Relaxed point defects in Si4NAlC4 (R3m)

Each is one defect in a periodic cell, named by the atoms that it adds and removes. Nearby atoms may have rearranged, and its site needn't be the most stable one. Unless it was free, the lattice is the bulk crystal's, which may come from another functional.

Al in place of one N atom (Al13C48N11Si48, charge +2, atomic moments summing to 0.8 μB), loosely relaxed in r2SCAN+rVV10:
120
Lattice="9.2302 5.3291 0 0 10.6581 0 0 3.5527 12.6073" pbc="T T T"
Al 0.006 9.388 1.468
N 1.534 2.596 1.737
N 0.001 5.292 1.746
N 3.013 5.323 1.745
N 6.015 5.352 1.744
N 7.694 7.93 1.737
N 3.218 10.68 1.744
N 6.221 10.655 1.744
N 1.483 8.032 1.752
N 4.597 8.002 1.75
N 4.634 13.331 1.75
N 7.752 13.372 1.752
Al 9.226 6.952 2.419
Al 1.511 4.38 2.474
Al 4.519 4.439 2.475
Al 3.078 7.078 2.479
Al 6.127 7.107 2.475
Al 7.721 9.711 2.474
Al 4.716 9.769 2.474
Al 3.104 12.435 2.475
Al 6.154 12.412 2.479
Al 0.003 6.984 2.558
Al 1.93 9.778 2.716
Al 7.31 15.119 2.718
C 0.001 1.725 4.406
C 1.535 4.416 4.431
C 4.617 4.428 4.437
C 3.067 7.094 4.432
C 6.147 7.085 4.438
C 7.697 9.745 4.431
C 4.615 9.757 4.437
C 3.086 12.415 4.438
C 6.165 12.423 4.432
C 0.001 7.088 4.478
C 1.571 9.751 4.572
C 7.66 15.079 4.575
Si 1.538 2.637 5.026
Si 3.068 5.312 5.039
Si 4.609 7.98 5.043
Si 7.693 7.966 5.027
Si 6.163 10.641 5.039
Si 4.622 13.311 5.043
Si 0 5.298 5.057
Si 6.12 5.335 5.109
Si 1.545 7.964 5.088
Si 0 10.641 5.072
Si 3.111 10.664 5.109
Si 7.685 13.293 5.088
C 3.071 5.324 6.94
C 4.605 7.988 6.94
C 7.694 7.981 6.936
C 6.157 10.652 6.94
C 1.535 13.31 6.937
C 4.623 13.316 6.941
C -0.001 5.318 6.953
C 1.537 7.984 6.968
C -0.001 10.655 6.969
C 3.092 10.663 6.987
C 7.691 13.312 6.969
C 6.136 15.992 6.987
Si 6.147 8.873 7.534
Si 9.229 8.873 7.542
Si 3.081 14.203 7.534
Si 1.535 6.213 7.554
Si 4.597 6.22 7.566
Si 3.076 8.878 7.564
Si 1.538 11.546 7.562
Si 4.63 11.549 7.566
Si 7.692 11.541 7.554
Si 6.152 14.207 7.564
Si 9.228 14.205 7.564
Si 7.689 16.874 7.562
C 1.539 6.23 9.445
C 6.14 8.881 9.436
C 7.69 11.558 9.446
C 3.089 14.209 9.435
C 0 3.563 9.463
C 4.605 6.225 9.464
C -0.001 8.885 9.464
C 3.074 8.888 9.463
C 1.539 11.556 9.475
C 4.624 11.553 9.465
C 6.156 14.216 9.463
C 7.69 16.885 9.475
Si 1.569 4.462 10.014
Si 7.66 9.791 10.015
Si 9.229 17.775 10.041
Si 3.072 7.115 10.069
Si 6.14 7.116 10.055
Si 1.535 9.77 10.059
Si 4.609 9.778 10.061
Si 3.088 12.445 10.055
Si 6.156 12.444 10.068
Si 9.229 12.436 10.06
Si 4.619 15.107 10.061
Si 7.693 15.1 10.059
C 1.602 4.489 11.907
C 7.625 9.818 11.908
C 3.077 7.122 11.982
C 6.14 7.122 11.974
C 1.531 9.771 11.974
C 4.602 9.783 11.974
C 9.229 12.436 11.975
C 0 12.464 12.02
C 3.088 12.451 11.975
C 6.15 12.452 11.982
C 4.626 15.111 11.973
C 7.698 15.102 11.975
Si 0 3.736 12.339
Si 1.591 11.528 12.519
Si 7.64 16.861 12.519
Si 1.549 6.233 12.566
Si 4.607 6.223 12.574
Si 0 8.877 12.574
Si 3.071 8.887 12.572
Si 6.129 8.894 12.574
Si 4.622 11.553 12.574
Si 7.679 11.563 12.566
Si 3.101 14.223 12.574
Si 6.159 14.217 12.572

Al in place of one N atom (Al13C48N11Si48, charge +4), loosely relaxed in r2SCAN+rVV10:
120
Lattice="9.2302 5.3291 0 0 10.6581 0 0 3.5527 12.6073" pbc="T T T"
N 1.555 2.666 1.736
N 2.971 5.328 1.689
N 4.618 7.97 1.735
N 7.683 7.981 1.74
N 6.214 10.607 1.694
N 3.218 10.664 1.727
N 9.217 10.665 1.73
N 4.629 13.316 1.74
N 6.013 5.291 1.772
N 1.556 7.983 1.757
N 7.664 13.361 1.814
Al 4.39 4.441 2.383
Al 1.49 4.45 2.447
Al 3.115 7.022 2.434
Al 4.766 9.729 2.422
Al 7.721 9.759 2.447
Al 6.114 12.285 2.41
Al 0.009 1.922 2.463
Al 6.158 7.061 2.46
Al 3.08 12.419 2.455
Al 9.224 12.406 2.466
Al 2.202 9.479 2.649
Al 6.685 14.624 2.917
Al 9.055 15.354 2.876
C 0.005 1.784 4.437
C 4.691 4.445 4.354
C 1.558 4.456 4.405
C 0.012 7.111 4.426
C 6.16 7.138 4.422
C 3.084 7.151 4.396
C 1.462 9.792 4.401
C 4.597 9.793 4.387
C 7.7 9.789 4.407
C 3.089 12.462 4.414
C 6.178 12.511 4.374
C 7.758 15.135 4.442
Si 1.569 2.698 5.038
Si 0.012 5.329 5.038
Si 3.089 5.357 5.008
Si 4.623 8.023 5.038
Si 7.677 8.031 5.041
Si 3.099 10.721 5.044
Si 6.168 10.685 5.012
Si 4.62 13.341 5.041
Si 6.149 5.418 5.083
Si 1.527 7.963 5.064
Si 7.74 13.29 5.092
Si 0.015 10.753 5.192
C 0.007 5.341 6.931
C 3.097 5.347 6.906
C 1.543 8.014 6.937
C 4.621 8.017 6.927
C 7.7 8.012 6.935
C 3.066 10.67 6.923
C 6.155 10.686 6.909
C 1.541 13.339 6.932
C 4.624 13.345 6.925
C 7.701 13.341 6.95
C 6.17 16.005 6.943
C 0.005 10.678 7.003
Si 1.546 6.224 7.541
Si 4.619 6.244 7.548
Si 6.157 8.906 7.542
Si 4.618 11.567 7.537
Si 3.083 14.231 7.54
Si 0.005 3.571 7.553
Si 0.008 8.885 7.58
Si 3.084 8.896 7.55
Si 1.555 11.58 7.577
Si 7.7 11.551 7.551
Si 6.157 14.226 7.557
Si 7.688 16.912 7.584
C 1.545 6.225 9.443
C 4.623 6.233 9.44
C 3.078 8.896 9.445
C 6.157 8.899 9.447
C 4.616 11.558 9.433
C 7.696 11.551 9.45
C 3.083 14.226 9.444
C 6.162 14.225 9.448
C 0.003 3.565 9.462
C 0.002 8.892 9.459
C 1.543 11.566 9.463
C 7.695 16.898 9.468
Si 3.082 7.116 10.045
Si 6.155 12.442 10.044
Si 4.622 15.115 10.046
Si 1.545 4.451 10.05
Si 0.004 7.113 10.057
Si 6.153 7.124 10.063
Si 1.539 9.786 10.053
Si 4.617 9.783 10.051
Si 7.69 9.778 10.06
Si 3.086 12.449 10.055
Si 0.003 12.452 10.066
Si 7.696 15.12 10.064
C 1.553 4.446 12.001
C -0.001 7.112 11.971
C 3.077 7.11 11.958
C 6.15 7.115 11.978
C 1.526 9.791 11.957
C 4.612 9.77 11.965
C 7.679 9.768 12.013
C 0.001 12.443 12.021
C 3.086 12.44 11.969
C 6.156 12.432 11.953
C 4.627 15.106 11.957
C 7.695 15.129 11.979
Si 0.004 3.565 12.503
Si 4.617 6.219 12.539
Si 3.054 8.892 12.508
Si 4.622 11.541 12.545
Si 3.108 14.207 12.548
Si 6.17 14.206 12.512
Si 9.226 14.224 12.549
Si 1.543 6.234 12.552
Si 6.13 8.868 12.593
Si 1.555 11.557 12.557
Si 7.69 11.556 12.556
Si 7.675 16.906 12.595

Al in place of one N atom (Al13C48N11Si48, charge -2), relaxed in r2SCAN+rVV10:
120
Lattice="9.2302 5.3291 0 0 10.6581 0 0 3.5527 12.6073" pbc="T T T"
N 1.592 2.815 1.743
N 3.077 5.327 1.736
N 5.999 5.298 1.744
N 1.644 7.869 1.741
N 7.642 8.138 1.744
N 3.235 10.629 1.743
N 6.154 10.654 1.737
N 7.583 13.195 1.739
N 0 5.387 1.753
N 4.667 7.963 1.755
N 4.564 13.292 1.755
Al 9.228 15.976 1.947
Al 4.533 4.399 2.468
Al 1.544 4.533 2.47
Al 3.154 7.051 2.469
Al 6.241 7.053 2.469
Al 0 7.208 2.468
Al 4.699 9.727 2.47
Al 7.687 9.857 2.468
Al 2.991 12.384 2.469
Al 6.075 12.379 2.469
Al 0.006 2.116 2.58
Al 1.844 9.593 2.576
Al 7.389 14.916 2.582
C 4.596 4.43 4.44
C 1.538 4.46 4.441
C 3.091 7.094 4.439
C 6.167 7.096 4.445
C 4.633 9.76 4.44
C 7.69 9.789 4.44
C 3.062 12.425 4.444
C 6.137 12.424 4.44
C 9.229 12.452 4.444
C 0 1.852 4.534
C 1.603 9.734 4.531
C 7.626 15.062 4.535
Si 3.074 5.329 5.047
Si 4.625 7.985 5.036
Si 6.153 10.658 5.047
Si 9.228 10.674 5.036
Si 4.601 13.314 5.036
Si 9.229 15.988 4.974
Si 1.541 2.687 5.07
Si 6.129 5.32 5.069
Si 1.554 7.981 5.068
Si 7.687 8.016 5.069
Si 3.099 10.65 5.068
Si 7.673 13.31 5.07
C 4.608 7.992 6.942
C 9.228 10.657 6.943
C 4.617 13.321 6.942
C 9.228 15.988 6.924
C 3.073 5.329 6.953
C 1.536 7.982 6.962
C 7.676 8.002 6.964
C 3.093 10.665 6.963
C 6.153 10.658 6.953
C 1.552 13.331 6.965
C 7.689 13.31 6.964
C 6.132 15.992 6.963
Si 1.541 11.545 7.541
Si 9.227 14.214 7.547
Si 7.684 16.874 7.541
Si 1.531 6.217 7.558
Si 4.605 6.222 7.565
Si 3.074 8.883 7.554
Si 6.14 8.88 7.559
Si 9.228 8.882 7.555
Si 7.694 11.546 7.56
Si 4.62 11.551 7.565
Si 3.086 14.209 7.559
Si 6.151 14.211 7.556
C 1.537 6.226 9.443
C 6.137 8.875 9.444
C 1.549 11.54 9.433
C 7.694 11.554 9.444
C 3.092 14.206 9.444
C 7.679 16.869 9.432
C -0.001 3.553 9.453
C 4.608 6.218 9.46
C -0.001 8.885 9.45
C 3.076 8.882 9.453
C 4.621 11.546 9.459
C 6.153 14.209 9.454
Si 1.561 4.454 10.046
Si 7.666 9.782 10.049
Si 9.228 17.734 10.04
Si -0.001 7.108 10.067
Si 3.073 7.107 10.073
Si 6.15 7.105 10.067
Si 1.536 9.771 10.067
Si 4.612 9.771 10.074
Si 3.078 12.434 10.068
Si 6.155 12.434 10.075
Si 4.616 15.1 10.074
Si 7.691 15.1 10.067
C 1.592 4.474 11.906
C 7.637 9.8 11.91
C 9.228 17.698 11.901
C -0.001 7.114 11.973
C 3.078 7.111 11.968
C 6.145 7.102 11.973
C 1.541 9.765 11.964
C 4.608 9.771 11.969
C 3.082 12.431 11.974
C 6.151 12.439 11.97
C 4.621 15.099 11.969
C 7.687 15.094 11.964
Si 0.004 3.549 12.396
Si 1.536 6.224 12.586
Si 4.603 6.211 12.584
Si 0 8.895 12.582
Si 3.077 8.882 12.573
Si 6.149 8.875 12.587
Si 1.545 11.545 12.585
Si 4.627 11.539 12.585
Si 7.695 11.552 12.587
Si 3.081 14.205 12.587
Si 6.155 14.209 12.573
Si 7.683 16.872 12.584

Al in place of one N atom (Al13C48N11Si48, charge +3, atomic moments summing to 0.4 μB), loosely relaxed in r2SCAN+rVV10:
120
Lattice="9.2302 5.3291 0 0 10.6581 0 0 3.5527 12.6073" pbc="T T T"
N 2.993 5.391 1.706
N 7.734 7.941 1.742
N 4.629 7.968 1.743
N 1.515 8.052 1.744
N 6.17 10.554 1.705
N 9.216 10.681 1.744
N 1.564 2.675 1.753
N 6.2 5.278 1.793
N 3.103 10.671 1.753
N 4.657 13.345 1.763
N 7.67 13.391 1.795
Al 8.113 15.34 2.155
Al 4.458 4.532 2.327
Al 6.154 12.25 2.329
Al 0.064 1.833 2.533
Al 1.509 4.464 2.46
Al 0.008 7.126 2.478
Al 6.176 7.099 2.475
Al 3.061 7.151 2.456
Al 4.622 9.729 2.459
Al 7.726 9.731 2.454
Al 1.624 9.793 2.536
Al 3.092 12.441 2.476
Al 6.335 14.31 3.459
C 4.721 4.441 4.359
C 1.597 4.454 4.418
C 0.074 7.112 4.436
C 3.131 7.127 4.417
C 6.197 7.161 4.434
C 4.659 9.81 4.418
C 7.743 9.802 4.414
C 3.103 12.446 4.435
C 6.21 12.523 4.36
C 7.756 15.135 4.393
C 0.038 1.812 4.472
C 1.594 9.778 4.474
Si 0.057 5.337 5.042
Si 3.114 5.362 5.017
Si 4.65 8.035 5.04
Si 0.071 10.696 5.046
Si 6.203 10.672 5.015
Si 1.579 2.694 5.058
Si 6.209 5.465 5.117
Si 1.6 8.002 5.061
Si 7.732 8.04 5.054
Si 3.124 10.675 5.058
Si 4.59 13.308 5.088
Si 7.843 13.303 5.118
C 0.037 5.341 6.935
C 3.125 5.338 6.916
C 4.64 8.017 6.934
C 7.72 8.018 6.942
C 0.025 10.672 6.935
C 3.111 10.674 6.945
C 6.187 10.696 6.911
C 1.572 13.342 6.946
C 4.648 13.342 6.947
C 1.573 8.004 6.952
C 7.729 13.344 6.958
C 6.186 16.009 6.958
Si 1.572 6.226 7.549
Si 6.176 8.906 7.536
Si 1.571 11.564 7.549
Si 7.73 11.554 7.55
Si 0.029 3.569 7.553
Si 4.635 6.246 7.557
Si 0.043 8.904 7.567
Si 3.105 8.9 7.561
Si 4.642 11.556 7.557
Si 3.099 14.231 7.56
Si 6.183 14.229 7.562
Si 7.729 16.903 7.558
C 6.163 8.897 9.432
C 1.56 11.558 9.441
C 4.635 11.554 9.45
C 7.714 11.56 9.437
C 7.704 16.886 9.444
C 0.012 3.56 9.452
C 1.559 6.218 9.455
C 4.63 6.229 9.452
C 0.015 8.893 9.457
C 3.09 8.892 9.461
C 3.093 14.223 9.459
C 6.17 14.22 9.455
Si 6.168 7.122 10.044
Si 7.694 9.784 10.029
Si 0.014 12.433 10.033
Si 1.544 4.443 10.065
Si 0.018 7.114 10.058
Si 3.089 7.113 10.061
Si 1.547 9.787 10.055
Si 4.63 9.777 10.059
Si 3.094 12.443 10.059
Si 6.172 12.435 10.052
Si 4.628 15.112 10.061
Si 7.706 15.114 10.06
C 7.656 9.788 11.93
C 9.228 17.729 11.936
C 1.518 4.43 12.006
C 0.006 7.112 11.975
C 3.076 7.107 11.981
C 6.156 7.112 11.962
C 1.525 9.79 11.961
C 4.612 9.764 11.982
C 3.085 12.438 11.975
C 6.162 12.418 11.958
C 4.616 15.102 11.981
C 7.683 15.104 11.982
Si 4.624 6.225 12.544
Si 9.163 8.848 12.476
Si 3.047 8.901 12.523
Si 6.156 14.179 12.524
Si 1.536 6.217 12.572
Si 6.154 8.874 12.556
Si 4.623 11.541 12.563
Si 7.705 11.541 12.555
Si 1.541 11.562 12.558
Si 3.076 14.208 12.572
Si 9.228 14.221 12.563
Si 7.682 16.884 12.554

Al in place of one N atom (Al13C48N11Si48, charge +1, atomic moments summing to 0.4 μB), loosely relaxed in r2SCAN+rVV10:
120
Lattice="9.2302 5.3291 0 0 10.6581 0 0 3.5527 12.6073" pbc="T T T"
Al 0.006 9.467 1.464
N 1.539 2.589 1.73
N 0.001 5.296 1.748
N 3.02 5.318 1.748
N 7.692 7.923 1.73
N 6.214 10.653 1.748
N 6.036 5.344 1.75
N 1.495 8.024 1.75
N 4.6 7.998 1.752
N 3.198 10.672 1.752
N 4.634 13.327 1.752
N 7.745 13.369 1.75
Al 0.001 1.493 2.337
Al 1.508 4.367 2.468
Al 4.534 4.437 2.474
Al 0.005 7.009 2.545
Al 3.071 7.084 2.475
Al 6.135 7.103 2.472
Al 7.723 9.698 2.468
Al 4.699 9.767 2.475
Al 3.099 12.431 2.473
Al 6.162 12.416 2.476
Al 1.868 9.803 2.746
Al 7.363 15.133 2.743
C 0.002 1.709 4.375
C 1.535 4.409 4.426
C 4.616 4.423 4.439
C 3.069 7.085 4.431
C 6.147 7.077 4.438
C 7.699 9.738 4.427
C 4.619 9.752 4.44
C 3.088 12.406 4.438
C 6.165 12.416 4.432
C 0.002 7.088 4.475
C 1.591 9.738 4.611
C 7.647 15.069 4.607
Si 1.529 2.623 5.011
Si 0.001 5.296 5.047
Si 3.066 5.305 5.035
Si 4.61 7.974 5.039
Si 7.704 7.952 5.011
Si 6.167 10.635 5.035
Si 4.622 13.304 5.04
Si 6.117 5.327 5.117
Si 1.55 7.958 5.094
Si 0.002 10.633 5.07
Si 3.116 10.655 5.119
Si 7.683 13.288 5.093
C -0.001 5.315 6.945
C 3.071 5.32 6.938
C 4.603 7.984 6.937
C 7.694 7.976 6.926
C 6.158 10.649 6.938
C 1.535 13.305 6.927
C 4.626 13.314 6.939
C 1.538 7.977 6.975
C 0 10.653 6.975
C 3.096 10.666 6.997
C 7.691 13.307 6.974
C 6.134 15.994 6.996
Si 6.147 8.868 7.527
Si 9.229 8.868 7.534
Si 3.08 14.197 7.528
Si 1.534 6.209 7.553
Si 4.595 6.218 7.569
Si 3.076 8.878 7.566
Si 1.537 11.546 7.568
Si 4.633 11.548 7.57
Si 7.694 11.539 7.552
Si 6.152 14.207 7.566
Si 9.229 14.202 7.567
Si 7.692 16.875 7.567
C 1.54 6.232 9.439
C 6.136 8.877 9.423
C 9.229 8.897 9.447
C 7.69 11.562 9.438
C 3.091 14.207 9.425
C 4.604 6.225 9.467
C -0.001 8.886 9.467
C 3.074 8.89 9.465
C 1.536 11.56 9.48
C 4.627 11.554 9.468
C 6.155 14.219 9.465
C 7.693 16.89 9.48
Si 1.569 4.462 10.008
Si 7.655 9.792 10.004
Si 3.071 7.116 10.07
Si 6.141 7.118 10.057
Si 1.534 9.775 10.065
Si 4.612 9.778 10.064
Si 3.086 12.447 10.058
Si 6.157 12.446 10.071
Si 9.229 12.434 10.06
Si -0.001 12.463 10.064
Si 4.615 15.107 10.065
Si 7.693 15.105 10.065
C 1.618 4.505 11.874
C 7.6 9.837 11.867
C 3.081 7.131 11.98
C 6.14 7.125 11.974
C 1.529 9.777 11.977
C 4.603 9.785 11.978
C 9.228 12.438 11.974
C 3.086 12.453 11.974
C 6.146 12.462 11.981
C 4.622 15.113 11.977
C 7.697 15.109 11.978
C 9.229 17.815 12.03
Si 9.22 9.164 12.398
Si 1.583 11.541 12.532
Si 7.648 16.874 12.53
Si 1.556 6.233 12.564
Si 4.608 6.228 12.576
Si 3.071 8.892 12.576
Si 6.137 8.899 12.574
Si 4.621 11.558 12.577
Si 7.672 11.563 12.564
Si 3.088 14.226 12.577
Si 6.156 14.223 12.577
Si 9.229 14.209 12.576

Al in place of one N atom (Al13C48N11Si48, charge -1, atomic moments summing to 0.4 μB), loosely relaxed in r2SCAN+rVV10:
120
Lattice="9.2302 5.3291 0 0 10.6581 0 0 3.5527 12.6073" pbc="T T T"
N 3.075 5.307 1.733
N 6.031 5.307 1.741
N 1.633 7.855 1.744
N 7.622 8.14 1.738
N 6.151 10.675 1.734
N 7.627 13.265 1.749
N 1.552 2.745 1.755
N 4.649 7.971 1.754
N 3.198 10.635 1.752
N 9.228 10.697 1.753
N 4.577 13.3 1.753
Al 0.038 10.652 1.917
Al 4.54 4.405 2.463
Al 1.542 4.501 2.466
Al 3.147 7.035 2.466
Al 6.214 7.073 2.468
Al 0.008 7.169 2.472
Al 4.689 9.743 2.467
Al 7.673 9.863 2.465
Al 3.021 12.395 2.478
Al 6.096 12.399 2.464
Al 9.163 7.446 2.607
Al 1.842 9.552 2.597
Al 7.388 14.959 2.616
C 4.613 4.433 4.433
C 1.544 4.451 4.435
C 0.005 7.118 4.444
C 3.092 7.095 4.435
C 6.169 7.098 4.442
C 4.635 9.763 4.435
C 7.698 9.781 4.435
C 3.072 12.427 4.447
C 6.152 12.432 4.434
C 0.007 1.839 4.538
C 1.607 9.735 4.539
C 7.652 15.072 4.535
Si 0.005 5.338 5.038
Si 3.081 5.328 5.042
Si 4.625 7.988 5.037
Si 0.014 10.658 5
Si 6.159 10.659 5.042
Si 4.612 13.316 5.039
Si 1.551 2.684 5.074
Si 6.137 5.33 5.074
Si 1.558 7.977 5.076
Si 7.688 8.012 5.077
Si 3.107 10.652 5.075
Si 7.688 13.308 5.073
C 0.001 5.327 6.942
C 3.077 5.327 6.946
C 4.609 7.993 6.94
C 0.003 10.659 6.933
C 6.156 10.659 6.947
C 4.622 13.322 6.942
C 1.538 7.98 6.965
C 7.678 8.002 6.966
C 3.096 10.664 6.965
C 1.553 13.331 6.965
C 7.692 13.313 6.963
C 6.137 15.992 6.962
Si 1.546 11.546 7.546
Si 7.687 16.874 7.545
Si 0 3.553 7.555
Si 1.535 6.215 7.558
Si 4.607 6.222 7.563
Si 0 8.883 7.553
Si 3.076 8.882 7.556
Si 6.14 8.881 7.556
Si 7.695 11.546 7.557
Si 4.622 11.551 7.565
Si 3.088 14.209 7.558
Si 6.154 14.212 7.557
C 1.536 6.224 9.443
C 6.135 8.876 9.441
C 1.548 11.539 9.437
C 7.691 11.556 9.442
C 3.09 14.205 9.443
C 7.678 16.869 9.434
C 4.607 6.218 9.46
C 3.075 8.88 9.456
C 9.228 8.882 9.456
C 4.619 11.547 9.46
C 6.152 14.211 9.455
C 9.228 14.213 9.454
Si 1.561 4.453 10.04
Si 7.66 9.784 10.039
Si 9.227 17.733 10.034
Si 3.071 7.105 10.072
Si 6.148 7.105 10.063
Si 1.535 9.769 10.066
Si 4.609 9.771 10.071
Si 3.075 12.434 10.068
Si 6.151 12.436 10.071
Si 9.228 12.435 10.065
Si 4.613 15.1 10.072
Si 7.689 15.1 10.067
C 1.584 4.471 11.909
C 7.631 9.801 11.904
C 9.224 17.703 11.903
C 3.069 7.106 11.973
C 6.143 7.103 11.974
C 1.536 9.764 11.965
C 4.603 9.771 11.971
C 3.075 12.432 11.978
C 6.144 12.443 11.968
C 9.224 12.44 11.975
C 4.613 15.099 11.971
C 7.685 15.099 11.971
Si 9.225 8.881 12.363
Si 1.526 6.217 12.582
Si 4.6 6.211 12.579
Si 3.071 8.877 12.567
Si 6.141 8.879 12.573
Si 1.541 11.54 12.583
Si 4.619 11.542 12.581
Si 7.682 11.557 12.577
Si 3.074 14.205 12.586
Si 6.149 14.214 12.567
Si 9.227 14.221 12.578
Si 7.684 16.878 12.575

Al in place of one C atom (Al13C47N12Si48, charge -1), relaxed in r2SCAN+rVV10:
120
Lattice="9.2302 5.3291 0 0 10.6581 0 0 3.5527 12.6073" pbc="T T T"
Si 1.554 2.68 0.004
Si 6.134 5.332 0.004
Si 1.545 7.976 0.003
Si 7.676 8.009 0.004
Si 3.096 10.662 0.003
Si 7.685 13.304 0.004
N 0.001 10.655 1.746
N 1.542 2.682 1.778
N 0.001 5.338 1.754
N 3.08 5.331 1.763
N 6.137 5.313 1.776
N 1.56 7.988 1.776
N 4.616 7.993 1.753
N 7.69 8.011 1.777
N 3.095 10.643 1.776
N 6.152 10.66 1.763
N 4.616 13.322 1.753
N 7.672 13.316 1.777
Al 0.001 1.772 2.465
Al 4.608 4.431 2.491
Al 1.539 4.453 2.478
Al 0.001 7.12 2.462
Al 3.088 7.103 2.491
Al 6.147 7.098 2.461
Al 1.54 9.771 2.477
Al 4.625 9.761 2.491
Al 7.694 9.782 2.478
Al 3.086 12.427 2.461
Al 6.145 12.432 2.491
Al 7.693 15.1 2.477
C 0.002 1.774 4.419
C 1.541 4.446 4.427
C 4.609 4.432 4.446
C 0.002 7.136 4.403
C 3.075 7.104 4.447
C 6.129 7.09 4.402
C 1.543 9.777 4.438
C 4.624 9.762 4.447
C 7.692 9.775 4.428
C 3.105 12.42 4.402
C 6.159 12.433 4.447
C 7.691 15.106 4.438
Si 1.568 2.648 4.988
Si 3.073 5.328 5.048
Si 6.146 5.329 5.036
Si 0.001 5.367 4.995
Si 1.536 8.002 5.036
Si 4.614 7.987 5.042
Si 7.664 7.978 4.989
Si 0.001 10.664 5.04
Si 3.085 10.658 5.036
Si 6.158 10.657 5.048
Si 4.618 13.316 5.042
Si 7.696 13.331 5.037
C 0 5.396 6.857
C 1.537 8.003 6.941
C 4.611 7.989 6.944
C 7.635 7.962 6.853
C 0 10.663 6.948
C 3.084 10.657 6.941
C 1.595 13.291 6.852
C 4.619 13.318 6.944
C 7.694 13.331 6.941
C 6.145 15.985 6.94
C 3.072 5.328 6.953
C 6.157 10.657 6.954
Si 0 3.554 7.234
Si 1.536 6.226 7.556
Si 4.613 6.217 7.562
Si -0.001 8.886 7.559
Si 3.076 8.884 7.552
Si 6.15 8.879 7.555
Si 1.543 11.546 7.552
Si 4.615 11.547 7.562
Si 7.693 11.554 7.555
Si 3.079 14.208 7.555
Si 6.152 14.212 7.552
Si 7.685 16.874 7.552
Al 0.002 3.552 9.412
C 4.622 6.221 9.467
C 1.586 6.308 9.463
C 0.001 8.876 9.466
C 3.078 8.884 9.451
C 6.061 8.878 9.462
C 1.587 11.467 9.46
C 4.608 11.551 9.467
C 7.649 11.632 9.463
C 3.169 14.209 9.461
C 6.152 14.211 9.451
C 7.639 16.791 9.459
Si 0 7.103 10.079
Si 3.105 7.144 10.07
Si 6.158 7.108 10.077
Si 1.555 9.733 10.068
Si 4.572 9.776 10.07
Si 3.069 12.439 10.078
Si 6.126 12.471 10.07
Si 4.656 15.105 10.069
Si 7.674 15.058 10.069
Si 1.763 4.578 10.171
Si 7.466 9.902 10.172
Si 9.226 17.501 10.17
C -0.001 7.097 11.996
C 3.087 7.117 11.988
C 6.162 7.111 11.992
C 1.542 9.759 11.986
C 4.602 9.775 11.987
C 3.066 12.441 11.992
C 6.142 12.446 11.987
C 4.626 15.104 11.986
C 7.686 15.087 11.987
C 1.589 4.471 12.066
C 7.64 9.8 12.066
C 9.229 17.704 12.065
Si 0 3.552 12.545
Si 4.623 6.222 12.582
Si 0 8.878 12.581
Si 3.079 8.884 12.592
Si 4.608 11.551 12.581
Si 6.152 14.212 12.592

Si in place of one N atom (Al12C48N11Si49, charge +1), loosely relaxed in r2SCAN+rVV10:
120
Lattice="9.2302 5.3291 0 0 10.6581 0 0 3.5527 12.6073" pbc="T T T"
N 1.529 2.69 1.745
N 3.069 5.302 1.731
N 4.625 7.982 1.75
N 7.614 8.104 1.736
N 3.161 10.64 1.748
N 6.148 10.679 1.731
N 6.053 5.318 1.755
N 1.61 7.876 1.753
N 9.223 10.68 1.752
N 4.584 13.308 1.75
N 7.648 13.299 1.766
Si 0.015 10.592 1.899
Al 4.543 4.41 2.467
Al 1.54 4.49 2.462
Al 3.131 7.033 2.468
Al 0.004 7.135 2.483
Al 6.157 7.092 2.47
Al 4.677 9.753 2.464
Al 7.661 9.856 2.462
Al 3.049 12.403 2.473
Al 6.102 12.404 2.469
Al 9.143 7.472 2.568
Al 1.843 9.547 2.595
Al 7.368 14.965 2.671
C 1.538 4.429 4.426
C 4.616 4.425 4.434
C 0.002 7.103 4.448
C 3.083 7.088 4.432
C 6.155 7.087 4.439
C 4.624 9.755 4.43
C 7.699 9.76 4.428
C 3.082 12.417 4.438
C 6.156 12.421 4.434
C 0.002 1.765 4.481
C 1.58 9.738 4.524
C 7.651 15.065 4.562
Si 1.567 2.662 5.047
Si 0.003 5.323 5.04
Si 3.079 5.317 5.039
Si 4.614 7.981 5.04
Si 6.155 10.646 5.04
Si 4.621 13.31 5.041
Si 6.129 5.326 5.091
Si 1.549 7.963 5.072
Si 7.665 7.991 5.057
Si 0.005 10.621 5.055
Si 3.103 10.651 5.071
Si 7.688 13.288 5.084
C 0.001 5.324 6.942
C 3.075 5.323 6.94
C 4.61 7.989 6.94
C 6.157 10.652 6.942
C 1.539 13.317 6.946
C 4.623 13.316 6.939
C 1.539 7.985 6.96
C 7.691 7.989 6.951
C 0.002 10.654 6.956
C 3.089 10.659 6.963
C 7.692 13.309 6.97
C 6.139 15.991 6.975
Si 0.001 3.553 7.549
Si 1.537 6.216 7.55
Si 6.142 8.877 7.549
Si 3.09 14.205 7.542
Si 4.604 6.22 7.565
Si 0 8.875 7.564
Si 3.077 8.88 7.558
Si 1.543 11.542 7.556
Si 4.624 11.546 7.56
Si 7.694 11.539 7.558
Si 6.153 14.208 7.562
Si 7.688 16.871 7.56
C 1.539 6.233 9.437
C 6.146 8.88 9.444
C 3.092 14.207 9.432
C 0.005 3.563 9.46
C 4.61 6.224 9.46
C 0 8.887 9.461
C 3.078 8.887 9.457
C 1.543 11.549 9.456
C 4.62 11.55 9.457
C 7.691 11.555 9.45
C 6.156 14.217 9.459
C 7.69 16.881 9.459
Si 1.575 4.464 10.018
Si 7.669 9.786 10.037
Si 0.002 12.431 10.049
Si 0 7.111 10.062
Si 3.075 7.114 10.065
Si 6.148 7.11 10.068
Si 1.538 9.773 10.067
Si 4.613 9.776 10.066
Si 3.081 12.439 10.064
Si 6.151 12.444 10.065
Si 4.617 15.105 10.062
Si 7.693 15.106 10.071
C 1.611 4.492 11.895
C 7.657 9.805 11.935
C 3.076 7.119 11.971
C 6.147 7.115 11.981
C 1.536 9.776 11.969
C 4.613 9.78 11.973
C 0.003 12.434 11.975
C 3.077 12.441 11.976
C 9.225 12.447 11.975
C 6.143 12.455 11.966
C 4.619 15.109 11.966
C 7.694 15.117 11.979
Si 0.047 3.636 12.338
Si 1.538 6.239 12.559
Si 4.606 6.22 12.574
Si 3.076 8.888 12.561
Si 6.143 8.884 12.58
Si 1.555 11.543 12.586
Si 4.618 11.552 12.574
Si 7.675 11.577 12.562
Si 3.094 14.212 12.573
Si 6.153 14.227 12.56
Si 9.229 14.227 12.575
Si 7.68 16.894 12.588
